Relaxed structures from a DFT study of these cases:
- a Si dangling bond (backed by three O) with As in place of the Si near the interface of SiO2 on the polar faces of 4H-SiC
- a Si dangling bond (backed by three O) near the interface of SiO2 on the polar faces of 4H-SiC

They can include metastable forms and reference structures, such as a clean host or a free molecule. Learned potentials proposed many of the starting structures, and made any amorphous part.

A periodic cell (AsC91H7O63Si119, charge -2), relaxed in r2SCAN:
281
Lattice="11.0972 0 0 -0.4268 11.089 0 -0.8096 0.6209 25.9901" pbc="T T T"
C 4.056 4.639 0.495
C 4.928 1.637 0.64
C 3.166 7.63 0.62
C 10.847 0.115 0.749
C 7.958 1.047 0.73
C 1.885 2.386 0.747
C 0.968 5.303 0.719
C 6.155 6.866 0.692
C 8.272 9.032 0.69
C 10.009 3.055 0.771
C 7.026 3.893 0.769
C 9.179 6.07 0.801
C 0.179 8.292 0.794
C 5.3 9.819 0.774
C 2.313 10.565 0.75
Si 3.624 2.903 1.225
Si 2.754 5.855 1.165
Si 6.588 2.178 1.343
Si 5.729 5.133 1.288
Si 7.849 7.325 1.342
Si 4.874 8.086 1.327
Si 1.891 8.822 1.334
Si 7.03 10.324 1.266
Si 1.452 0.667 1.37
Si 0.601 3.577 1.375
Si 8.733 4.319 1.375
Si -0.23 6.588 1.426
Si 9.977 9.504 1.367
Si 4.03 11.047 1.354
Si 9.634 1.368 1.486
C 2.746 5.842 3.119
C 6.587 2.151 3.227
C 3.613 2.898 3.156
C 5.723 5.112 3.189
C 7.87 7.318 3.226
C 4.872 8.074 3.21
C 1.9 8.804 3.223
C 7.029 10.309 3.185
C 4.03 11.037 3.233
C 1.463 0.667 3.252
C 9.595 1.389 3.322
C 0.613 3.609 3.253
C 8.731 4.355 3.251
C -0.228 6.573 3.278
C 9.994 9.523 3.25
Si 5.304 3.385 3.834
Si 2.332 4.125 3.815
Si 7.433 5.591 3.847
Si 4.442 6.341 3.813
Si 1.491 7.069 3.844
Si 6.585 8.571 3.828
Si 6.167 0.426 3.854
Si 3.178 1.176 3.85
Si 0.203 1.894 3.906
Si 8.291 2.629 3.883
Si 10.441 4.843 3.882
Si 9.576 7.804 3.879
Si 3.601 9.307 3.858
Si 0.615 10.025 3.872
Si 8.718 10.753 3.889
C 6.162 0.41 5.748
C 5.304 3.373 5.737
C 2.336 4.117 5.728
C 7.436 5.589 5.74
C 4.446 6.336 5.721
C 1.485 7.067 5.74
C 6.583 8.558 5.73
C 3.176 1.165 5.754
C 0.193 1.89 5.786
C 8.29 2.626 5.764
C 10.435 4.843 5.763
C 9.577 7.802 5.763
C 3.6 9.296 5.753
C 0.613 10.023 5.768
C 8.717 10.749 5.773
Si 1.474 0.662 6.4
Si 9.572 1.391 6.384
Si 6.579 2.132 6.376
Si 3.605 2.886 6.383
Si 0.632 3.622 6.377
Si 8.72 4.355 6.372
Si 5.723 5.104 6.358
Si 2.754 5.838 6.378
Si -0.224 6.573 6.368
Si 7.858 7.321 6.361
Si 4.877 8.06 6.367
Si 1.899 8.793 6.386
Si 10.003 9.526 6.396
Si 7.008 10.273 6.393
Si 4.029 11.02 6.387
C 8.725 4.355 8.25
C 5.721 5.11 8.241
C -0.222 6.581 8.244
C 7.855 7.33 8.237
C 1.47 0.669 8.29
C 9.57 1.391 8.258
C 6.575 2.126 8.258
C 3.606 2.884 8.283
C 0.636 3.625 8.255
C 2.751 5.84 8.276
C 4.879 8.063 8.261
C 1.898 8.796 8.276
C 10.003 9.534 8.281
C 7.009 10.278 8.284
C 4.027 11.02 8.284
Si 6.985 3.857 8.844
Si 9.154 6.112 8.833
Si 7.867 0.918 8.921
Si 4.877 1.651 8.943
Si 1.901 2.401 8.927
Si 10.033 3.106 8.861
Si 4.028 4.608 8.92
Si 1.043 5.344 8.91
Si 6.156 6.83 8.893
Si 3.18 7.565 8.915
Si 0.19 8.3 8.905
Si 8.289 9.044 8.909
Si 5.302 9.784 8.921
Si 2.323 10.522 8.917
Si -0.672 11.265 8.914
C 10.046 3.096 10.723
C 6.977 3.85 10.694
C 9.152 6.119 10.68
C 7.87 0.925 10.831
C 1.899 2.41 10.83
C 4.032 4.61 10.822
C 1.038 5.343 10.814
C 6.157 6.831 10.786
C 3.182 7.57 10.816
C 0.184 8.296 10.795
C 8.288 9.043 10.802
C 5.302 9.787 10.821
C 2.318 10.525 10.804
C -0.677 11.273 10.804
C 4.874 1.652 10.866
Si 8.723 4.355 11.123
Si 1.463 0.677 11.418
Si 5.765 5.094 11.41
Si -0.269 6.56 11.409
Si 7.87 7.295 11.406
Si 1.888 8.799 11.428
Si 10.004 9.542 11.411
Si 7.013 10.28 11.449
Si 9.579 1.425 11.47
Si 6.597 2.168 11.471
Si 3.595 2.902 11.506
Si 0.601 3.625 11.476
Si 2.751 5.842 11.451
Si 4.891 8.063 11.466
Si 4.015 11.001 11.483
C 8.726 4.34 12.844
C 1.467 0.677 13.273
C 5.804 5.084 13.282
C 2.762 5.856 13.332
C -0.299 6.533 13.307
C 7.887 7.265 13.298
C 1.867 8.796 13.302
C 10.008 9.555 13.28
C 7.012 10.278 13.331
C 9.577 1.447 13.447
C 6.607 2.18 13.403
C 3.576 2.916 13.445
C 0.572 3.632 13.436
C 4.901 8.06 13.391
C 4.01 10.983 13.398
Si 8.347 2.881 13.908
Si 10.186 4.786 13.874
Si 7.623 5.429 13.857
Si 4.522 6.301 13.924
Si 1.414 7.062 13.898
Si 9.58 7.809 13.865
Si 0.609 10.046 13.901
Si 6.16 0.427 13.971
Si 3.158 1.153 13.963
Si 0.219 1.88 14.007
Si 5.325 3.425 14.006
Si 6.641 8.521 13.967
Si 3.549 9.219 14.039
Si 8.717 10.768 13.956
Si 2.276 4.198 14.069
C 8.73 4.392 15.17
H 1.271 7.115 15.348
O 4.63 6.182 15.524
O 9.516 7.936 15.493
O 0.663 10.225 15.547
O 6.043 0.39 15.584
O 2.954 1.032 15.594
O 5.396 3.644 15.608
O 6.949 8.573 15.592
O 8.717 10.489 15.586
O 0.426 1.672 15.665
O 2.155 4.467 15.695
O 3.319 8.973 15.656
Si 1.529 0.562 16.231
Si 8.443 8.973 16.154
H 8.656 4.463 16.251
Si 5.382 5.052 16.535
Si 6.238 0.717 17.142
Si 2.588 5.171 17.12
O 6.733 5.535 17.082
O 2.413 6.79 17.112
Si 3.093 8.26 17.12
H 10.421 1.85 17.169
O 7.495 1.716 17.27
O 4.088 4.766 17.521
O 8.686 8.896 17.721
O 1.645 0.454 17.832
O 4.927 1.448 17.753
O 4.557 8.179 17.775
O 6.08 10.384 17.883
O 10.025 1.596 18.012
O 2.138 9.164 18.083
O 1.637 4.573 18.303
Si 8.567 2.155 18.397
O 8.605 3.755 18.573
Si 5.553 9.061 18.668
O 8.832 6.444 18.804
Si 1.494 10.371 18.949
Si 8.323 7.952 18.987
Si 4.697 2.268 19.14
O 6.739 8.12 19.194
O 3.135 2.653 19.312
O 5.705 3.489 19.318
Si 1.985 3.719 19.637
Si 8.614 5.031 19.567
O 0.078 10.033 19.645
O 8.134 1.388 19.765
O 4.759 9.566 19.969
O 0.656 2.961 20.183
O 2.487 10.768 20.19
O 5.042 1.184 20.297
O 9.068 8.587 20.271
O 9.934 4.84 20.517
As 5.608 4.853 20.536
O 7.384 5.103 20.595
Si 4.052 10.818 20.667
Si -0.999 9.694 20.803
O 2.477 4.693 20.875
Si -0.444 3.586 21.216
Si 8.683 1.167 21.259
O 9.26 10.98 21.321
O 9.576 2.468 21.656
O 1.064 6.713 21.751
O -0.215 9.039 22.069
O 7.382 0.96 22.233
Si 1.665 5.259 22.159
O 4.528 10.699 22.22
O 0.44 4.209 22.461
Si 0.198 7.647 22.745
Si 5.636 11.55 23.058
O 9.969 6.804 23.192
O 2.528 5.529 23.509
O 5.23 1.583 23.843
O 1.135 7.924 24.048
O 8.834 4.468 24.09
O 4.096 3.706 24.224
O 9.755 2.035 24.299
O 5.08 5.996 24.307
O 3.932 8.188 24.265
O 6.672 8.252 24.271
O 2.384 10.12 24.327
O 8.709 10.376 24.324
O 6.161 10.661 24.295
O -0.002 11.246 24.326
O 2.622 1.585 24.358
Si 9.591 5.884 24.457
Si 3.675 5.184 24.599
Si 4.073 2.21 24.748
Si 5.317 7.518 24.816
Si 2.436 8.565 24.763
Si 7.312 9.678 24.827
Si 1.497 11.324 24.899
Si 9.628 11.631 24.875
Si 8.793 3.129 25.033
O 7.442 2.15 25.319
O -0.095 5.668 25.277
O 8.553 6.776 25.341
H 0.994 3.02 25.642
H 6.246 4.499 25.665
H -0.65 8.865 25.689
H 4.459 10.453 25.671

A periodic cell (AsC91H7O63Si119, charge -1, net moment 1 μB), relaxed in r2SCAN:
281
Lattice="11.0972 0 0 -0.4268 11.089 0 -0.8096 0.6209 25.9901" pbc="T T T"
C 4.057 4.635 0.498
C 4.929 1.633 0.641
C 3.166 7.624 0.621
C 7.957 1.04 0.729
C 0.967 5.3 0.718
C 6.154 6.862 0.693
C 8.271 9.027 0.693
C 2.314 10.559 0.75
C 10.847 0.112 0.752
C 1.883 2.381 0.75
C 10.01 3.049 0.776
C 7.029 3.888 0.769
C 9.18 6.066 0.803
C 0.179 8.288 0.794
C 5.3 9.815 0.774
Si 3.623 2.898 1.226
Si 2.75 5.852 1.163
Si 6.592 2.174 1.341
Si 5.733 5.129 1.286
Si 7.85 7.32 1.343
Si 4.873 8.084 1.325
Si 1.892 8.817 1.335
Si 7.03 10.32 1.262
Si 1.455 0.66 1.37
Si 0.601 3.578 1.374
Si 8.735 4.316 1.379
Si -0.229 6.584 1.426
Si 9.979 9.499 1.367
Si 4.03 11.042 1.354
Si 9.63 1.364 1.486
C 2.746 5.842 3.119
C 6.591 2.15 3.228
C 3.616 2.897 3.155
C 5.725 5.11 3.187
C 7.872 7.318 3.226
C 4.874 8.071 3.209
C 1.901 8.804 3.224
C 9.996 9.52 3.249
C 7.03 10.311 3.184
C 4.031 11.035 3.234
C 1.464 0.667 3.251
C 9.598 1.387 3.321
C 0.615 3.608 3.254
C 8.732 4.355 3.253
C -0.225 6.571 3.28
Si 5.306 3.386 3.838
Si 2.337 4.124 3.816
Si 7.435 5.593 3.849
Si 4.445 6.34 3.819
Si 1.493 7.071 3.846
Si 6.588 8.57 3.832
Si 6.167 0.428 3.856
Si 3.18 1.177 3.851
Si 0.206 1.894 3.915
Si 8.295 2.631 3.885
Si 10.441 4.843 3.886
Si 9.578 7.803 3.882
Si 3.602 9.306 3.86
Si 0.615 10.025 3.874
Si 8.722 10.75 3.893
C 6.166 0.416 5.748
C 5.309 3.38 5.738
C 2.339 4.124 5.728
C 7.439 5.595 5.74
C 4.45 6.342 5.722
C 1.489 7.072 5.741
C 6.586 8.565 5.731
C 3.18 1.172 5.753
C 0.196 1.896 5.788
C 8.293 2.631 5.764
C 10.439 4.849 5.764
C 9.581 7.807 5.764
C 3.603 9.303 5.754
C 0.617 10.029 5.768
C 8.72 10.755 5.773
Si 1.477 0.668 6.403
Si 9.575 1.395 6.388
Si 6.582 2.137 6.378
Si 3.609 2.892 6.386
Si 0.635 3.628 6.381
Si 8.724 4.36 6.374
Si 5.726 5.11 6.361
Si 2.758 5.843 6.382
Si -0.221 6.578 6.372
Si 7.861 7.327 6.363
Si 4.881 8.066 6.37
Si 1.903 8.798 6.388
Si 10.006 9.531 6.399
Si 7.012 10.277 6.396
Si 4.032 11.025 6.389
C 8.727 4.358 8.248
C 5.723 5.112 8.241
C -0.218 6.583 8.245
C 7.858 7.333 8.237
C 1.474 0.671 8.29
C 9.573 1.393 8.258
C 6.578 2.128 8.258
C 3.609 2.886 8.282
C 0.639 3.629 8.257
C 2.754 5.842 8.277
C 4.882 8.065 8.262
C 1.902 8.798 8.276
C 10.007 9.536 8.281
C 7.011 10.281 8.285
C 4.03 11.022 8.283
Si 6.989 3.859 8.846
Si 9.157 6.114 8.835
Si 7.87 0.92 8.924
Si 4.88 1.653 8.944
Si 1.905 2.403 8.93
Si 10.036 3.108 8.862
Si 4.03 4.61 8.923
Si 1.047 5.347 8.916
Si 6.16 6.832 8.895
Si 3.183 7.567 8.92
Si 0.193 8.302 8.908
Si 8.292 9.046 8.911
Si 5.305 9.786 8.925
Si 2.327 10.524 8.92
Si -0.669 11.267 8.916
C 10.049 3.097 10.722
C 6.98 3.85 10.694
C 9.156 6.12 10.68
C 7.873 0.926 10.831
C 1.903 2.411 10.832
C 4.034 4.611 10.823
C 1.044 5.344 10.819
C 6.16 6.831 10.787
C 3.186 7.57 10.819
C 0.188 8.297 10.795
C 8.291 9.045 10.802
C 5.305 9.786 10.824
C 2.321 10.526 10.805
C -0.674 11.275 10.804
C 4.877 1.652 10.866
Si 8.727 4.355 11.122
Si 1.467 0.678 11.421
Si 5.767 5.094 11.41
Si -0.265 6.561 11.412
Si 7.875 7.297 11.406
Si 1.891 8.8 11.431
Si 10.008 9.544 11.412
Si 9.582 1.427 11.471
Si 6.6 2.168 11.472
Si 3.598 2.902 11.509
Si 0.603 3.626 11.477
Si 2.757 5.844 11.46
Si 4.894 8.062 11.472
Si 7.016 10.282 11.451
Si 4.018 11.001 11.485
C 8.732 4.34 12.843
C 1.47 0.679 13.274
C 5.809 5.084 13.28
C 2.772 5.858 13.346
C -0.294 6.535 13.309
C 7.892 7.269 13.297
C 1.871 8.797 13.304
C 10.011 9.558 13.28
C 7.015 10.28 13.333
C 9.58 1.451 13.446
C 6.61 2.18 13.401
C 3.58 2.917 13.449
C 0.572 3.633 13.436
C 4.908 8.059 13.399
C 4.013 10.983 13.399
Si 7.626 5.433 13.84
Si 8.348 2.883 13.908
Si 10.188 4.791 13.876
Si 4.537 6.299 13.94
Si 1.418 7.066 13.905
Si 9.585 7.813 13.867
Si 0.613 10.047 13.902
Si 6.162 0.429 13.974
Si 3.161 1.153 13.966
Si 0.223 1.88 14.009
Si 5.332 3.424 14.005
Si 6.647 8.524 13.971
Si 3.554 9.219 14.042
Si 8.721 10.773 13.954
Si 2.275 4.197 14.067
C 8.721 4.403 15.17
H 1.268 7.124 15.353
O 4.693 6.174 15.543
O 9.522 7.944 15.495
O 0.668 10.223 15.548
O 6.037 0.398 15.586
O 2.958 1.032 15.597
O 5.424 3.639 15.61
O 6.96 8.572 15.597
O 8.721 10.503 15.583
O 0.43 1.67 15.667
O 2.132 4.463 15.691
O 3.326 8.966 15.659
Si 1.533 0.559 16.234
Si 8.454 8.988 16.153
H 8.652 4.469 16.252
Si 5.372 5.018 16.565
Si 6.228 0.723 17.145
Si 2.556 5.157 17.117
O 2.427 6.777 17.106
Si 3.095 8.254 17.121
H 10.412 1.808 17.154
O 7.477 1.731 17.277
O 6.666 5.449 17.277
O 4.049 4.717 17.512
O 8.699 8.923 17.721
O 1.652 0.444 17.835
O 4.911 1.438 17.766
O 4.555 8.174 17.788
O 6.082 10.387 17.878
O 10.014 1.555 17.997
O 2.128 9.146 18.081
O 1.605 4.575 18.306
Si 8.572 2.145 18.39
O 8.649 3.748 18.558
Si 5.563 9.063 18.662
O 8.874 6.461 18.763
Si 1.491 10.356 18.948
Si 8.344 7.963 18.974
Si 4.659 2.252 19.152
O 6.752 8.109 19.172
O 3.1 2.647 19.315
O 5.68 3.462 19.359
Si 8.621 5.048 19.516
Si 1.949 3.716 19.639
O 0.074 10.028 19.646
O 8.129 1.397 19.765
O 4.785 9.563 19.976
As 5.591 5.1 20.094
O 0.609 2.978 20.181
O 2.488 10.736 20.191
O 5.014 1.18 20.314
O 9.067 8.583 20.276
O 7.324 5.159 20.474
O 9.872 4.853 20.551
Si 4.05 10.8 20.673
Si -1.001 9.695 20.805
O 2.456 4.686 20.874
Si -0.481 3.597 21.227
Si 8.675 1.165 21.258
O 9.256 10.982 21.318
O 9.553 2.471 21.673
O 1.06 6.716 21.754
O -0.221 9.042 22.076
O 7.372 0.948 22.229
Si 1.65 5.257 22.16
O 4.522 10.681 22.228
O 0.416 4.219 22.464
Si 0.193 7.649 22.747
Si 5.632 11.536 23.058
O 9.965 6.804 23.196
O 2.519 5.517 23.511
O 5.23 1.578 23.838
O 8.825 4.465 24.098
O 1.131 7.921 24.052
O 4.102 3.703 24.223
O 9.76 2.034 24.304
O 5.077 5.99 24.31
O 3.93 8.181 24.265
O 6.673 8.247 24.275
O 2.386 10.116 24.331
O 8.709 10.372 24.331
O 6.16 10.657 24.302
O -0.002 11.242 24.327
O 2.623 1.583 24.362
Si 9.589 5.881 24.458
Si 3.67 5.18 24.597
Si 4.076 2.206 24.744
Si 5.316 7.513 24.814
Si 2.434 8.559 24.76
Si 7.312 9.673 24.827
Si 1.498 11.32 24.896
Si 9.629 11.628 24.874
Si 8.795 3.124 25.035
O 7.445 2.141 25.322
O -0.098 5.66 25.279
O 8.551 6.771 25.346
H 0.992 3.014 25.645
H 6.249 4.496 25.665
H -0.649 8.862 25.689
H 4.459 10.447 25.672

A periodic cell (AsC91H7O63Si119), relaxed in r2SCAN:
281
Lattice="11.0972 0 0 -0.4268 11.089 0 -0.8096 0.6209 25.9901" pbc="T T T"
C 4.061 4.635 0.503
C 4.932 1.635 0.644
C 3.17 7.625 0.625
C 7.961 1.041 0.733
C 0.972 5.301 0.724
C 6.158 6.863 0.697
C 8.276 9.027 0.698
C 10.851 0.112 0.758
C 1.886 2.382 0.755
C 10.014 3.051 0.78
C 7.033 3.89 0.774
C 9.184 6.067 0.81
C 0.183 8.289 0.799
C 5.303 9.816 0.779
C 2.318 10.56 0.754
Si 3.626 2.898 1.231
Si 2.754 5.853 1.168
Si 6.596 2.175 1.345
Si 5.738 5.13 1.291
Si 7.854 7.321 1.348
Si 4.877 8.085 1.33
Si 1.896 8.819 1.339
Si 7.034 10.321 1.267
Si 1.459 0.661 1.375
Si 0.606 3.579 1.379
Si 8.738 4.317 1.386
Si -0.225 6.585 1.431
Si 9.983 9.5 1.373
Si 4.034 11.043 1.358
Si 9.633 1.365 1.49
C 2.751 5.843 3.123
C 6.595 2.151 3.232
C 3.621 2.898 3.16
C 5.729 5.112 3.192
C 7.876 7.319 3.231
C 4.879 8.072 3.214
C 1.906 8.805 3.229
C 7.035 10.312 3.188
C 4.035 11.036 3.238
C 1.469 0.668 3.256
C 9.603 1.388 3.326
C 0.62 3.609 3.259
C 8.736 4.356 3.259
C -0.221 6.572 3.285
C 10.001 9.521 3.255
Si 5.311 3.387 3.84
Si 2.341 4.126 3.819
Si 4.449 6.341 3.822
Si 1.498 7.072 3.849
Si 6.592 8.571 3.834
Si 6.172 0.429 3.858
Si 3.185 1.179 3.854
Si 0.211 1.896 3.918
Si 8.299 2.632 3.887
Si 10.446 4.844 3.889
Si 7.439 5.594 3.852
Si 9.583 7.804 3.886
Si 3.607 9.307 3.863
Si 0.62 10.026 3.877
Si 8.727 10.751 3.896
C 5.314 3.381 5.743
C 2.344 4.126 5.733
C 7.443 5.596 5.745
C 4.455 6.343 5.727
C 1.495 7.074 5.746
C 6.591 8.566 5.735
C 6.171 0.418 5.753
C 3.185 1.173 5.758
C 0.202 1.898 5.793
C 8.298 2.632 5.769
C 10.444 4.85 5.769
C 9.586 7.808 5.769
C 3.609 9.304 5.758
C 0.623 10.03 5.773
C 8.726 10.755 5.778
Si 1.483 0.669 6.404
Si 9.58 1.396 6.388
Si 6.587 2.138 6.379
Si 3.614 2.893 6.387
Si 0.641 3.629 6.382
Si 8.729 4.362 6.374
Si 5.731 5.111 6.362
Si 2.764 5.845 6.383
Si -0.215 6.579 6.373
Si 7.866 7.328 6.364
Si 4.886 8.067 6.372
Si 1.909 8.799 6.39
Si 10.012 9.533 6.4
Si 7.017 10.278 6.396
Si 4.038 11.027 6.391
C 5.729 5.114 8.247
C 7.864 7.335 8.241
C 1.481 0.673 8.295
C 9.579 1.394 8.261
C 6.583 2.13 8.263
C 3.615 2.888 8.288
C 0.646 3.631 8.262
C 8.733 4.36 8.253
C 2.761 5.844 8.283
C -0.211 6.584 8.251
C 4.888 8.066 8.268
C 1.909 8.799 8.282
C 10.013 9.538 8.285
C 7.016 10.282 8.289
C 4.036 11.023 8.289
Si 6.995 3.861 8.844
Si 9.164 6.117 8.834
Si 7.876 0.921 8.921
Si 4.885 1.655 8.943
Si 1.912 2.404 8.93
Si 10.041 3.109 8.858
Si 4.036 4.611 8.923
Si 1.055 5.349 8.916
Si 6.166 6.834 8.894
Si 3.19 7.569 8.921
Si 0.2 8.304 8.908
Si 8.299 9.049 8.909
Si 5.311 9.787 8.926
Si 2.333 10.525 8.921
Si -0.662 11.269 8.914
C 10.054 3.098 10.72
C 6.987 3.851 10.697
C 9.164 6.122 10.684
C 7.88 0.926 10.833
C 1.91 2.413 10.838
C 4.04 4.612 10.831
C 1.053 5.346 10.828
C 6.168 6.833 10.793
C 3.194 7.571 10.829
C 0.195 8.299 10.8
C 8.298 9.048 10.805
C 5.311 9.787 10.831
C 2.328 10.527 10.81
C -0.666 11.277 10.808
C 4.882 1.653 10.874
Si 8.734 4.357 11.116
Si 1.474 0.678 11.421
Si 5.773 5.095 11.401
Si -0.256 6.565 11.409
Si 7.884 7.302 11.4
Si 1.898 8.803 11.431
Si 10.015 9.546 11.409
Si 7.022 10.282 11.45
Si 9.589 1.429 11.464
Si 6.607 2.167 11.462
Si 3.604 2.904 11.509
Si 0.607 3.625 11.469
Si 2.766 5.847 11.465
Si 4.903 8.063 11.472
Si 4.023 11.001 11.486
C 8.741 4.341 12.841
C 1.478 0.681 13.279
C 5.817 5.083 13.283
C -0.284 6.538 13.313
C 7.902 7.274 13.298
C 1.88 8.8 13.308
C 10.018 9.562 13.281
C 7.022 10.282 13.339
C 9.586 1.455 13.445
C 6.621 2.179 13.399
C 0.569 3.63 13.427
C 2.785 5.862 13.372
C 4.92 8.058 13.415
C 4.02 10.983 13.407
C 3.587 2.923 13.473
Si 7.638 5.441 13.815
Si 8.357 2.882 13.9
Si 10.197 4.797 13.869
Si 4.556 6.302 13.937
Si 1.422 7.075 13.911
Si 9.597 7.819 13.866
Si 0.62 10.049 13.903
Si 8.73 10.78 13.947
Si 6.168 0.428 13.973
Si 3.166 1.15 13.974
Si 0.228 1.878 14.008
Si 5.351 3.417 13.981
Si 6.662 8.529 13.975
Si 3.559 9.22 14.045
Si 2.255 4.196 14.056
C 8.72 4.412 15.166
H 1.262 7.146 15.358
O 9.535 7.951 15.498
O 6.043 0.419 15.589
O 2.961 1.032 15.607
O 5.512 3.632 15.615
O 4.793 6.169 15.566
O 6.982 8.566 15.61
O 0.674 10.218 15.551
O 8.73 10.522 15.581
O 0.432 1.666 15.671
O 2.027 4.474 15.68
O 3.336 8.948 15.667
Si 8.479 9.01 16.148
Si 1.534 0.553 16.238
H 8.697 4.454 16.252
Si 5.217 4.931 16.543
Si 6.216 0.734 17.148
H 10.398 1.765 17.121
Si 2.418 5.14 17.112
O 2.438 6.756 17.107
Si 3.082 8.25 17.124
O 7.45 1.76 17.302
O 3.909 4.602 17.446
O 6.321 5.315 17.658
O 8.733 8.957 17.718
O 1.653 0.429 17.84
O 4.883 1.438 17.758
O 4.542 8.16 17.807
O 6.077 10.392 17.87
O 10.007 1.539 17.976
O 2.103 9.12 18.079
O 1.517 4.585 18.337
Si 8.583 2.149 18.387
O 8.683 3.769 18.511
O 8.915 6.47 18.695
Si 5.57 9.065 18.652
Si 8.379 7.979 18.951
Si 1.48 10.337 18.951
O 6.766 8.064 19.084
Si 4.593 2.225 19.152
O 3.038 2.638 19.295
O 5.603 3.451 19.389
As 5.676 5.22 19.384
Si 8.666 5.064 19.478
O 0.064 10.017 19.649
Si 1.9 3.713 19.663
O 8.136 1.442 19.775
O 4.834 9.558 19.988
O 0.551 2.996 20.199
O 7.227 5.237 20.214
O 2.499 10.69 20.183
O 4.98 1.169 20.307
O 9.057 8.572 20.279
O 9.798 4.856 20.613
Si 4.053 10.776 20.682
Si 10.089 9.691 20.815
O 2.445 4.671 20.886
Si 8.661 1.165 21.272
Si -0.515 3.603 21.278
O 9.241 10.98 21.301
O 9.529 2.47 21.712
O 1.052 6.713 21.753
O -0.231 9.038 22.079
O 7.351 0.936 22.218
Si 1.646 5.261 22.177
O 4.518 10.671 22.233
O 0.402 4.231 22.484
Si 0.192 7.648 22.759
Si 5.623 11.528 23.072
O 9.965 6.802 23.2
O 2.524 5.52 23.513
O 5.222 1.578 23.835
O 8.833 4.464 24.097
O 1.139 7.923 24.05
O 4.1 3.704 24.219
O 9.767 2.035 24.313
O 5.078 5.991 24.308
O 3.935 8.182 24.267
O 6.676 8.248 24.276
O 2.389 10.118 24.332
O 8.708 10.378 24.33
O 6.159 10.655 24.31
O 0 11.239 24.33
O 2.621 1.585 24.364
Si 9.591 5.881 24.469
Si 3.675 5.18 24.608
Si 4.073 2.208 24.75
Si 5.321 7.514 24.819
Si 2.441 8.563 24.766
Si 7.316 9.672 24.835
Si 1.499 11.32 24.901
Si 9.632 11.629 24.883
Si 8.799 3.125 25.042
O 7.447 2.142 25.323
O -0.093 5.667 25.283
O 8.549 6.768 25.351
H 0.995 3.015 25.65
H 6.255 4.498 25.669
H -0.645 8.863 25.693
H 4.461 10.448 25.677
